Relaxed crystal structures

Hf3PdAl2 (Fd-3m), relaxed in r2SCAN:
{"group": "Fd-3m", "origin": 2, "cell": {"a": 12.067}, "sites": [["Hf", "48f", 0.3183, 0.125, 0.125], ["Pd", "16d", 0.5, 0.5, 0.5], ["Al", "32e", 0.2919, 0.2919, 0.2919]]}

Sc3PdAl2 (Fd-3m), relaxed in r2SCAN:
{"group": "Fd-3m", "origin": 2, "cell": {"a": 12.27}, "sites": [["Sc", "48f", 0.317, 0.125, 0.125], ["Pd", "16d", 0.5, 0.5, 0.5], ["Al", "32e", 0.2945, 0.2945, 0.2945]]}

Sc3Hf3Pd2Al4 (F-43m), relaxed in r2SCAN:
{"group": "F-43m", "cell": {"a": 12.167}, "sites": [["Hf", "24f", 0.1877, 0, 0], ["Sc", "24g", 0.5545, 0.25, 0.25], ["Pd", "16e", 0.3746, 0.3746, 0.3746], ["Al", "16e", 0.168, 0.168, 0.168], ["Al", "16e", 0.5813, 0.5813, 0.5813]]}

Sc15Pd4Al5 (R3m), relaxed in r2SCAN:
{"group": "R3m", "cell": {"a": 8.785, "c": 22.279}, "sites": [["Sc", "9b", 0.1305, 0.8695, 0.0633], ["Sc", "9b", 0.8747, 0.1253, 0.9372], ["Sc", "9b", 0.2064, 0.7936, 0.3543], ["Sc", "9b", 0.7889, 0.2111, 0.1447], ["Sc", "9b", 0.4773, 0.5227, 0.8782], ["Al", "3a", 0, 0, 0.3696], ["Pd", "3a", 0, 0, 0.1439], ["Pd", "9b", 0.2111, 0.7889, 0.9555], ["Al", "3a", 0, 0, 0.5818], ["Al", "9b", 0.7757, 0.2243, 0.8062]]}

Hf6Pd2CuAl3 (R-3m), relaxed in r2SCAN:
{"group": "R-3m", "cell": {"a": 8.577, "c": 20.341}, "sites": [["Hf", "18h", 0.1297, 0.8703, 0.191], ["Hf", "18h", 0.8721, 0.1279, 0.061], ["Pd", "3b", 0, 0, 0.5], ["Pd", "9e", 0.5, 0, 0], ["Cu", "6c", 0, 0, 0.2883], ["Al", "18h", 0.2239, 0.7761, 0.0679]]}

Sc6Pd6CuAl16 (Fm-3m), relaxed in r2SCAN:
{"group": "Fm-3m", "cell": {"a": 12.387}, "sites": [["Sc", "24e", 0.1917, 0, 0], ["Cu", "4b", 0.5, 0.5, 0.5], ["Pd", "24d", 0, 0.25, 0.25], ["Al", "32f", 0.1673, 0.1673, 0.1673], ["Al", "32f", 0.3807, 0.3807, 0.3807]]}

Sc6Ni2Pd5Al16 (I4/mmm), relaxed in r2SCAN:
{"group": "I4/mmm", "cell": {"a": 8.753, "c": 12.16}, "sites": [["Sc", "4e", 0, 0, 0.1933], ["Sc", "8h", 0.1938, 0.1938, 0], ["Pd", "2b", 0, 0, 0.5], ["Pd", "8f", 0.25, 0.25, 0.25], ["Ni", "4c", 0, 0.5, 0], ["Al", "16n", 0, 0.3372, 0.1633], ["Al", "16n", 0, 0.2447, 0.3822]]}

Hf6Ru2Pd5Al16 (I4/mmm), relaxed in r2SCAN:
{"group": "I4/mmm", "cell": {"a": 8.684, "c": 12.322}, "sites": [["Hf", "4e", 0, 0, 0.1923], ["Hf", "8h", 0.1801, 0.1801, 0], ["Pd", "2b", 0, 0, 0.5], ["Pd", "8f", 0.25, 0.25, 0.25], ["Ru", "4c", 0, 0.5, 0], ["Al", "16n", 0, 0.3279, 0.1625], ["Al", "16n", 0, 0.2454, 0.3834]]}

Sc6Pd6CuAl16 (Immm), relaxed in r2SCAN:
{"group": "Immm", "cell": {"a": 8.792, "b": 8.76, "c": 12.325}, "sites": [["Sc", "4i", 0, 0, 0.1892], ["Sc", "8n", 0.1927, 0.1955, 0], ["Pd", "2c", 0.5, 0.5, 0], ["Pd", "8k", 0.25, 0.25, 0.25], ["Pd", "2b", 0, 0.5, 0.5], ["Cu", "2d", 0.5, 0, 0.5], ["Al", "8l", 0, 0.3362, 0.1653], ["Al", "8m", 0.3341, 0, 0.1667], ["Al", "8l", 0, 0.2408, 0.3794], ["Al", "8m", 0.2394, 0, 0.3792]]}

Sc6Pd7Al16 (R3m), relaxed in r2SCAN:
{"group": "R3m", "cell": {"a": 8.812, "c": 21.524}, "sites": [["Sc", "9b", 0.1328, 0.8672, 0.064], ["Sc", "9b", 0.8706, 0.1294, 0.9336], ["Al", "3a", 0, 0, 0.4963], ["Pd", "9b", 0.8336, 0.1664, 0.1661], ["Pd", "9b", 0.1743, 0.8257, 0.3282], ["Pd", "3a", 0, 0, 0.3837], ["Al", "3a", 0, 0, 0.6196], ["Al", "9b", 0.5018, 0.4982, 0.8731], ["Al", "9b", 0.4959, 0.5041, 0.1217], ["Al", "3a", 0, 0, 0.1648], ["Al", "3a", 0, 0, 0.833], ["Al", "9b", 0.2252, 0.7748, 0.9468], ["Al", "9b", 0.7793, 0.2207, 0.0545]]}

Sc6Pd7Al17 (Fm-3m), relaxed in r2SCAN:
{"group": "Fm-3m", "cell": {"a": 12.482}, "sites": [["Sc", "24e", 0.2141, 0, 0], ["Al", "4a", 0, 0, 0], ["Pd", "4b", 0.5, 0.5, 0.5], ["Pd", "24d", 0, 0.25, 0.25], ["Al", "32f", 0.1602, 0.1602, 0.1602], ["Al", "32f", 0.3769, 0.3769, 0.3769]]}
